Relaxed structures from a DFT study of Si2H6 adsorbed on hydroxylated monoclinic ZrO2(-111), with 4.5 bridging OH per nm²

They can include metastable forms and reference structures, such as a clean host or a free molecule. Learned potentials proposed many of the starting structures, and made any amorphous part.

A slab (H18O78Si2Zr36), relaxed in r2SCAN+rVV10 with the first 45 atoms held:
134
Lattice="11.9703 0 0 -4.9808 11.1149 0 0 0 31" pbc="T T F"
H 0.136 2.003 5.001
H 6.455 5.707 5.001
H 0.808 9.414 5
H 7.439 2.711 5.131
H 1.79 6.416 5.131
H -3.862 10.115 5.135
O -0.314 2.757 5.399
O 6.005 6.461 5.4
O 0.357 10.167 5.4
O 7.946 3.331 5.665
O 2.297 7.037 5.664
O -3.355 10.739 5.665
O 10.665 0.424 6.316
O 5.014 4.129 6.315
O -0.636 7.834 6.316
O 4.149 0.677 6.63
O 8.146 0.699 6.563
Zr 9.684 2.355 6.648
O -1.501 4.382 6.631
O 2.496 4.404 6.561
Zr 4.033 6.059 6.648
O -3.155 8.109 6.562
O 4.819 8.087 6.63
Zr -1.617 9.764 6.647
Zr 3.741 2.632 7.046
Zr -1.91 6.337 7.046
Zr 4.411 10.042 7.046
Zr 6.226 0.108 7.101
Zr 0.575 3.813 7.1
Zr 6.894 7.518 7.101
O 1.75 2.014 7.175
O 8.07 5.719 7.178
O 2.42 9.424 7.178
Zr 0.501 0.4 7.405
Zr 6.821 4.106 7.405
Zr 1.17 7.811 7.405
O 5.89 2.14 7.743
O 0.24 5.845 7.743
O 6.559 9.55 7.743
O -0.659 2.231 8.026
O 5.661 5.936 8.027
O 0.011 9.641 8.027
O 8.57 3.07 8.241
O 2.919 6.775 8.241
O -2.731 10.48 8.24
O 3.804 3.018 8.996
O -1.851 6.719 8.979
O 4.46 10.418 8.99
O 6.685 0.19 9.33
O 1.042 3.894 9.315
O 7.344 7.607 9.305
O 0.242 0.319 9.545
O 6.558 4.016 9.546
O 0.921 7.727 9.545
Zr -0.091 5.731 9.834
Zr 6.226 9.444 9.843
Zr 5.556 2.035 9.87
O 4.248 0.465 10.021
O -1.402 4.17 10.015
O 4.909 7.876 10.03
Zr -0.279 2.341 10.166
Zr 6.049 6.039 10.156
Zr 0.39 9.745 10.174
Zr 8.619 3.554 10.257
Zr 2.975 7.258 10.275
Zr -2.681 10.965 10.257
O 9.738 1.723 10.41
O -1.559 9.14 10.401
O 4.097 5.436 10.45
Zr 8.421 0.16 10.593
Zr 2.797 3.85 10.594
Zr -2.878 7.576 10.567
O 1.789 1.88 10.888
O 8.113 5.581 10.852
O 2.452 9.266 10.916
O 7.3 1.996 11.12
O 1.647 5.692 11.093
O -4.005 9.403 11.094
O -1.095 6.625 11.415
O 5.206 10.303 11.443
O 4.549 2.884 11.487
O -0.228 2.809 12.182
O 6.128 6.554 12.157
O 0.442 10.223 12.204
O 8.983 3.658 12.389
O -2.327 11.036 12.377
O 3.313 7.341 12.501
O 8.086 0.054 12.7
O 2.494 3.775 12.718
O -3.194 7.465 12.661
Zr 1.51 1.768 13.017
Zr 7.86 5.487 13.013
Zr 2.186 9.187 13.063
O 0.265 0.191 13.283
Zr 7.752 2.099 13.335
O 6.568 3.897 13.278
Zr 2.025 5.756 13.275
Zr -3.506 9.503 13.317
Zr -1.084 6.963 13.36
O 0.934 7.575 13.373
Zr 5.25 10.705 13.378
Zr 4.597 3.235 13.483
O 0.106 5.164 13.679
Zr 5.137 7.39 13.748
O 9.832 1.532 13.785
Zr -1.358 3.551 13.773
O -1.465 8.928 13.78
O 6.508 8.951 13.771
Zr -0.685 10.934 13.793
O 5.829 1.513 13.875
O 3.318 1.694 14.048
O 4.175 5.343 13.976
O -2.326 5.466 14.107
O 3.988 9.181 14.14
O 0.416 2.614 14.744
O 6.859 6.388 14.652
O 1.048 9.999 14.766
O 8.649 3.142 15.026
O -2.64 10.539 15.026
H 0.964 3.218 15.259
H 6.511 5.765 15.332
H 1.893 0.17 15.442
O 2.319 5.744 15.399
H 1.546 10.531 15.394
H 8.202 3.867 15.476
H 3.744 3.7 15.579
H 4.53 6.849 15.685
Si 4.077 5.24 15.768
H 5.574 4.826 15.951
H 1.741 5.926 16.144
Si 3.758 5.3 18.113
H 2.335 5.586 18.496
H 4.105 3.991 18.737
H 4.585 6.349 18.772

A slab (H18O78Si2Zr36), relaxed in r2SCAN+rVV10 with the first 45 atoms held:
134
Lattice="11.9703 0 0 -4.9808 11.1149 0 0 0 31" pbc="T T F"
H 0.136 2.003 5.001
H 6.455 5.707 5.001
H 0.808 9.414 5
H 7.439 2.711 5.131
H 1.79 6.416 5.131
H -3.862 10.115 5.135
O -0.314 2.757 5.399
O 6.005 6.461 5.4
O 0.357 10.167 5.4
O 7.946 3.331 5.665
O 2.297 7.037 5.664
O -3.355 10.739 5.665
O 10.665 0.424 6.316
O 5.014 4.129 6.315
O -0.636 7.834 6.316
O 4.149 0.677 6.63
O 8.146 0.699 6.563
Zr 9.684 2.355 6.648
O -1.501 4.382 6.631
O 2.496 4.404 6.561
Zr 4.033 6.059 6.648
O -3.155 8.109 6.562
O 4.819 8.087 6.63
Zr -1.617 9.764 6.647
Zr 3.741 2.632 7.046
Zr -1.91 6.337 7.046
Zr 4.411 10.042 7.046
Zr 6.226 0.108 7.101
Zr 0.575 3.813 7.1
Zr 6.894 7.518 7.101
O 1.75 2.014 7.175
O 8.07 5.719 7.178
O 2.42 9.424 7.178
Zr 0.501 0.4 7.405
Zr 6.821 4.106 7.405
Zr 1.17 7.811 7.405
O 5.89 2.14 7.743
O 0.24 5.845 7.743
O 6.559 9.55 7.743
O -0.659 2.231 8.026
O 5.661 5.936 8.027
O 0.011 9.641 8.027
O 8.57 3.07 8.241
O 2.919 6.775 8.241
O -2.731 10.48 8.24
O 3.795 3.009 8.988
O -1.847 6.718 8.994
O 4.468 10.432 8.976
O 6.674 0.198 9.313
O 1.034 3.896 9.324
O 7.358 7.6 9.313
O 0.247 0.315 9.547
O 6.565 4.027 9.545
O 0.905 7.723 9.545
Zr 5.561 2.037 9.842
Zr 6.225 9.438 9.833
Zr -0.092 5.737 9.863
O 4.247 0.464 10.039
O -1.404 4.171 10.016
O 4.914 7.871 9.999
Zr -0.279 2.334 10.178
Zr 6.038 6.048 10.169
Zr 0.391 9.746 10.17
Zr 8.621 3.562 10.26
Zr 2.968 7.262 10.254
Zr -2.676 10.966 10.277
O 9.743 1.729 10.419
O 4.092 5.431 10.417
O -1.558 9.139 10.438
Zr 8.419 0.165 10.565
Zr 2.772 3.864 10.585
Zr -2.861 7.559 10.584
O 1.791 1.862 10.898
O 8.102 5.59 10.896
O 2.447 9.287 10.86
O 7.301 2.004 11.101
O 1.654 5.701 11.108
O -4.006 9.394 11.091
O 4.542 2.897 11.434
O 5.176 10.274 11.409
O -1.096 6.6 11.478
O -0.221 2.837 12.192
O 6.103 6.555 12.192
O 0.444 10.203 12.208
O 8.992 3.66 12.39
O 3.326 7.362 12.388
O -2.307 11.041 12.471
O 8.097 0.057 12.661
O 2.44 3.75 12.689
O -3.147 7.498 12.698
Zr 1.521 1.763 13.04
Zr 7.833 5.497 13.035
Zr 2.211 9.177 13.016
O 0.206 0.188 13.11
Zr 7.788 2.101 13.319
O 6.593 3.904 13.27
Zr 2.102 5.79 13.316
O 0.912 7.587 13.281
Zr -3.647 9.485 13.265
Zr 5.22 10.684 13.342
Zr 4.586 3.288 13.368
Zr -1.056 6.963 13.454
O 5.832 1.533 13.775
O 9.829 1.525 13.78
Zr -1.346 3.549 13.775
O 0.164 5.177 13.779
O 4.19 5.237 13.76
Zr 4.961 7.253 13.789
O 6.448 8.914 13.781
Zr -0.555 11.074 13.796
O 3.323 1.778 14.13
O -2.329 5.465 14.104
O -1.6 9.017 14.138
O 3.989 9.161 14.106
O 1.206 10.069 14.657
O 0.371 2.532 14.757
O 6.729 6.326 14.751
O 8.661 3.149 15.022
O 2.994 6.815 15.019
O -3.215 10.473 15.142
H 7.275 6.919 15.289
H 0.882 3.046 15.39
H 8.216 3.893 15.444
H 2.522 7.504 15.502
H 1.208 9.771 15.571
H -0.188 6.695 15.71
H -3.793 10.956 15.739
H -0.922 10.604 15.75
H -3.034 8.164 15.9
Si -1.997 9.34 15.943
Si -0.337 7.822 16.71
H 1.095 8.263 16.875
H -2.366 9.873 17.312
H -0.682 7.109 17.971

A slab (H18O78Si2Zr36), relaxed in r2SCAN+rVV10 with the first 45 atoms held:
134
Lattice="11.9703 0 0 -4.9808 11.1149 0 0 0 31" pbc="T T F"
H 0.136 2.003 5.001
H 6.455 5.707 5.001
H 0.808 9.414 5
H 7.439 2.711 5.131
H 1.79 6.416 5.131
H -3.862 10.115 5.135
O -0.314 2.757 5.399
O 6.005 6.461 5.4
O 0.357 10.167 5.4
O 7.946 3.331 5.665
O 2.297 7.037 5.664
O -3.355 10.739 5.665
O 10.665 0.424 6.316
O 5.014 4.129 6.315
O -0.636 7.834 6.316
O 4.149 0.677 6.63
O 8.146 0.699 6.563
Zr 9.684 2.355 6.648
O -1.501 4.382 6.631
O 2.496 4.404 6.561
Zr 4.033 6.059 6.648
O -3.155 8.109 6.562
O 4.819 8.087 6.63
Zr -1.617 9.764 6.647
Zr 3.741 2.632 7.046
Zr -1.91 6.337 7.046
Zr 4.411 10.042 7.046
Zr 6.226 0.108 7.101
Zr 0.575 3.813 7.1
Zr 6.894 7.518 7.101
O 1.75 2.014 7.175
O 8.07 5.719 7.178
O 2.42 9.424 7.178
Zr 0.501 0.4 7.405
Zr 6.821 4.106 7.405
Zr 1.17 7.811 7.405
O 5.89 2.14 7.743
O 0.24 5.845 7.743
O 6.559 9.55 7.743
O -0.659 2.231 8.026
O 5.661 5.936 8.027
O 0.011 9.641 8.027
O 8.57 3.07 8.241
O 2.919 6.775 8.241
O -2.731 10.48 8.24
O 3.799 3.024 8.978
O -1.853 6.718 8.99
O 4.469 10.432 8.992
O 6.687 0.188 9.313
O 1.03 3.903 9.309
O 7.355 7.605 9.324
O 0.239 0.312 9.542
O 6.563 4.023 9.546
O 0.914 7.729 9.547
Zr 5.565 2.027 9.838
Zr -0.092 5.738 9.844
Zr 6.225 9.445 9.857
O 4.247 0.46 10.002
O -1.407 4.169 10.016
O 4.914 7.877 10.007
Zr -0.279 2.337 10.149
Zr 6.04 6.045 10.176
Zr 0.389 9.752 10.17
Zr 8.615 3.553 10.272
Zr 2.97 7.267 10.261
Zr -2.678 10.962 10.255
O 9.753 1.73 10.44
O 4.094 5.435 10.426
O -1.558 9.132 10.419
Zr 8.43 0.162 10.594
Zr 2.772 3.869 10.569
Zr -2.877 7.567 10.591
O 1.78 1.874 10.861
O 8.104 5.574 10.894
O 2.452 9.295 10.893
O 7.301 1.988 11.086
O 1.652 5.704 11.105
O -3.997 9.404 11.114
O 4.51 2.864 11.416
O -1.108 6.587 11.447
O 5.212 10.3 11.464
O -0.194 2.869 12.175
O 6.104 6.572 12.194
O 0.449 10.246 12.197
O 8.992 3.651 12.436
O 3.347 7.373 12.391
O -2.298 11.07 12.387
O 8.124 0.078 12.715
O 2.452 3.758 12.676
O -3.204 7.455 12.699
Zr 1.559 1.77 13.004
Zr 7.849 5.477 13.035
Zr 2.198 9.198 13.029
O 6.547 3.899 13.13
O 0.258 0.195 13.219
Zr 7.722 2.098 13.348
Zr 4.58 3.27 13.347
Zr 2.134 5.801 13.319
O 0.942 7.595 13.261
Zr -3.547 9.497 13.323
Zr -1.05 6.972 13.385
Zr 5.266 10.715 13.416
Zr -1.267 3.567 13.731
O 5.792 1.495 13.808
O 4.187 5.232 13.786
Zr 4.979 7.266 13.778
O -1.467 8.927 13.801
Zr -0.682 10.959 13.783
O 9.826 1.609 13.909
O 0.212 5.2 13.856
O 6.509 8.923 13.867
O 3.315 1.767 14.118
O -2.311 5.445 14.109
O 4 9.18 14.103
O 0.46 2.536 14.728
O 6.701 6.247 14.762
O 1.064 9.989 14.762
O 3.01 6.858 15.027
O -2.675 10.561 15.017
O 8.126 3.027 15.171
H 0.963 3.132 15.293
H 7.217 6.812 15.346
H 1.583 10.589 15.31
H 1.85 0.198 15.412
H 2.554 7.604 15.431
H 7.501 3.681 15.502
H 5.795 11.043 15.829
H 8.392 0.307 15.999
H -1.465 3.772 16.046
Si 9.7 0.586 16.639
Si 10.1 2.828 17.125
H 8.962 3.427 17.859
H 4.733 10.96 17.934
H -0.691 2.85 18.043

A slab (H18O78Si2Zr36), relaxed in r2SCAN+rVV10 with the first 45 atoms held:
134
Lattice="11.9703 0 0 -4.9808 11.1149 0 0 0 31" pbc="T T F"
H 0.136 2.003 5.001
H 6.455 5.707 5.001
H 0.808 9.414 5
H 7.439 2.711 5.131
H 1.79 6.416 5.131
H -3.862 10.115 5.135
O -0.314 2.757 5.399
O 6.005 6.461 5.4
O 0.357 10.167 5.4
O 7.946 3.331 5.665
O 2.297 7.037 5.664
O -3.355 10.739 5.665
O 10.665 0.424 6.316
O 5.014 4.129 6.315
O -0.636 7.834 6.316
O 4.149 0.677 6.63
O 8.146 0.699 6.563
Zr 9.684 2.355 6.648
O -1.501 4.382 6.631
O 2.496 4.404 6.561
Zr 4.033 6.059 6.648
O -3.155 8.109 6.562
O 4.819 8.087 6.63
Zr -1.617 9.764 6.647
Zr 3.741 2.632 7.046
Zr -1.91 6.337 7.046
Zr 4.411 10.042 7.046
Zr 6.226 0.108 7.101
Zr 0.575 3.813 7.1
Zr 6.894 7.518 7.101
O 1.75 2.014 7.175
O 8.07 5.719 7.178
O 2.42 9.424 7.178
Zr 0.501 0.4 7.405
Zr 6.821 4.106 7.405
Zr 1.17 7.811 7.405
O 5.89 2.14 7.743
O 0.24 5.845 7.743
O 6.559 9.55 7.743
O -0.659 2.231 8.026
O 5.661 5.936 8.027
O 0.011 9.641 8.027
O 8.57 3.07 8.241
O 2.919 6.775 8.241
O -2.731 10.48 8.24
O 3.798 3.016 8.986
O -1.854 6.719 8.989
O 4.468 10.422 8.989
O 6.686 0.195 9.317
O 1.033 3.902 9.316
O 7.357 7.606 9.32
O 0.241 0.314 9.546
O 6.562 4.02 9.546
O 0.911 7.726 9.546
Zr 5.562 2.03 9.843
Zr -0.09 5.737 9.846
Zr 6.233 9.44 9.846
O 4.245 0.464 10.005
O -1.405 4.168 10.011
O 4.917 7.874 10.011
Zr -0.284 2.342 10.171
Zr 6.038 6.045 10.172
Zr 0.387 9.75 10.168
Zr 8.619 3.557 10.264
Zr 2.97 7.262 10.261
Zr -2.681 10.969 10.26
O 9.742 1.726 10.422
O 4.093 5.431 10.422
O -1.558 9.137 10.42
Zr 8.426 0.158 10.584
Zr 2.773 3.865 10.581
Zr -2.872 7.567 10.591
O 1.772 1.88 10.878
O 8.096 5.579 10.887
O 2.45 9.284 10.883
O 7.303 1.994 11.107
O 1.652 5.701 11.109
O -3.996 9.403 11.116
O 4.533 2.875 11.437
O -1.115 6.58 11.443
O 5.213 10.292 11.443
O -0.231 2.832 12.203
O 6.094 6.544 12.199
O 0.457 10.262 12.188
O 9.002 3.663 12.403
O 3.347 7.367 12.396
O -2.309 11.086 12.39
O 8.101 0.05 12.69
O 2.447 3.755 12.685
O -3.209 7.451 12.699
Zr 1.528 1.783 13.02
Zr 7.847 5.483 13.027
Zr 2.198 9.192 13.021
O 6.581 3.884 13.229
O 0.937 7.59 13.246
O 0.272 0.175 13.264
Zr 7.759 2.083 13.322
Zr 2.112 5.79 13.324
Zr -3.534 9.496 13.321
Zr 4.597 3.264 13.374
Zr -1.048 6.971 13.388
Zr 5.272 10.672 13.383
O -1.457 8.947 13.731
O 9.839 1.517 13.818
Zr -1.348 3.536 13.801
O 0.193 5.189 13.849
O 4.185 5.222 13.801
Zr 4.97 7.246 13.787
Zr -0.679 10.961 13.774
O 5.84 1.496 13.864
O 6.513 8.9 13.871
O 3.322 1.766 14.118
O -2.328 5.464 14.139
O 3.993 9.174 14.118
O 0.407 2.551 14.76
O 6.707 6.255 14.768
O 1.054 9.97 14.762
O 8.584 3.127 15.028
O 2.984 6.845 15.032
O -2.626 10.534 15.033
H 0.911 3.166 15.303
H 7.226 6.881 15.285
H 1.563 10.595 15.29
H 1.905 0.17 15.438
H 8.093 3.862 15.414
H 2.528 7.6 15.421
H -0.577 7.299 15.757
H -2.954 7.586 16.127
H -1.027 4.07 16.509
Si -1.678 7.165 16.758
Si -1.727 4.943 17.489
H 8.852 4.462 17.663
H -1.362 8.117 17.851
H -1.012 4.814 18.785

A slab (H18O78Si2Zr36), relaxed in r2SCAN+rVV10 with the first 45 atoms held:
134
Lattice="11.9703 0 0 -4.9808 11.1149 0 0 0 31" pbc="T T F"
H 0.136 2.003 5.001
H 6.455 5.707 5.001
H 0.808 9.414 5
H 7.439 2.711 5.131
H 1.79 6.416 5.131
H -3.862 10.115 5.135
O -0.314 2.757 5.399
O 6.005 6.461 5.4
O 0.357 10.167 5.4
O 7.946 3.331 5.665
O 2.297 7.037 5.664
O -3.355 10.739 5.665
O 10.665 0.424 6.316
O 5.014 4.129 6.315
O -0.636 7.834 6.316
O 4.149 0.677 6.63
O 8.146 0.699 6.563
Zr 9.684 2.355 6.648
O -1.501 4.382 6.631
O 2.496 4.404 6.561
Zr 4.033 6.059 6.648
O -3.155 8.109 6.562
O 4.819 8.087 6.63
Zr -1.617 9.764 6.647
Zr 3.741 2.632 7.046
Zr -1.91 6.337 7.046
Zr 4.411 10.042 7.046
Zr 6.226 0.108 7.101
Zr 0.575 3.813 7.1
Zr 6.894 7.518 7.101
O 1.75 2.014 7.175
O 8.07 5.719 7.178
O 2.42 9.424 7.178
Zr 0.501 0.4 7.405
Zr 6.821 4.106 7.405
Zr 1.17 7.811 7.405
O 5.89 2.14 7.743
O 0.24 5.845 7.743
O 6.559 9.55 7.743
O -0.659 2.231 8.026
O 5.661 5.936 8.027
O 0.011 9.641 8.027
O 8.57 3.07 8.241
O 2.919 6.775 8.241
O -2.731 10.48 8.24
O 3.793 3.024 8.985
O -1.845 6.718 8.987
O 4.463 10.412 8.987
O 6.679 0.179 9.314
O 1.031 3.902 9.32
O 7.357 7.609 9.315
O 0.243 0.321 9.546
O 6.558 4.018 9.546
O 0.915 7.728 9.543
Zr 5.55 2.032 9.844
Zr -0.078 5.737 9.846
Zr 6.232 9.441 9.839
O 4.246 0.461 10.017
O -1.403 4.169 10.03
O 4.919 7.872 10.022
Zr -0.289 2.347 10.187
Zr 6.045 6.044 10.169
Zr 0.389 9.744 10.175
Zr 8.616 3.545 10.256
Zr 2.97 7.258 10.271
Zr -2.683 10.974 10.256
O 9.738 1.715 10.418
O 4.099 5.435 10.438
O -1.561 9.143 10.417
Zr 8.414 0.148 10.577
Zr 2.772 3.877 10.585
Zr -2.872 7.574 10.572
O 1.774 1.89 10.887
O 8.123 5.573 10.855
O 2.443 9.264 10.913
O 7.286 1.976 11.09
O 1.655 5.71 11.115
O -3.998 9.416 11.108
O 4.515 2.876 11.435
O -1.076 6.615 11.442
O 5.216 10.301 11.428
O -0.237 2.821 12.228
O 6.128 6.533 12.185
O 0.451 10.22 12.21
O 8.962 3.603 12.387
O 3.368 7.366 12.444
O -2.304 11.078 12.395
O 8.089 0.047 12.669
O 2.479 3.789 12.704
O -3.199 7.471 12.66
Zr 1.536 1.794 13.019
Zr 7.848 5.457 12.989
Zr 2.192 9.18 13.073
O 6.55 3.861 13.171
O 0.283 0.183 13.284
Zr 7.689 2.054 13.312
Zr -3.523 9.502 13.313
Zr 4.574 3.273 13.379
Zr 2.245 5.827 13.394
Zr -1.085 6.995 13.373
O 0.949 7.526 13.388
Zr 5.272 10.687 13.358
O 5.785 1.482 13.8
Zr -1.463 3.452 13.828
Zr 5.079 7.304 13.813
O -1.474 8.921 13.788
Zr -0.68 10.971 13.786
O 9.79 1.488 13.889
O 0.146 5.098 13.935
O 4.228 5.242 13.91
O 6.526 8.932 13.854
O -2.333 5.465 14.025
O 3.309 1.767 14.129
O 4.011 9.227 14.105
O 0.444 2.586 14.722
O 6.81 6.223 14.692
O 1.045 10.01 14.761
O 8.5 3.143 14.998
O -2.598 10.542 15.038
H 1.978 0.2 15.443
H 8.038 3.888 15.398
H 1.819 5.624 15.36
H 7.187 6.633 15.473
H 0.922 9.352 15.455
H 0.431 2.166 15.585
Si 0.268 5.021 15.635
H -1.077 4.224 15.771
Si 3.189 6.956 15.933
H -0.239 6.358 16.11
O 4.821 7.62 16.099
H 4.801 8.583 16.137
H 0.929 4.271 16.744
H 2.3 7.931 16.652
H 3.376 5.801 16.853
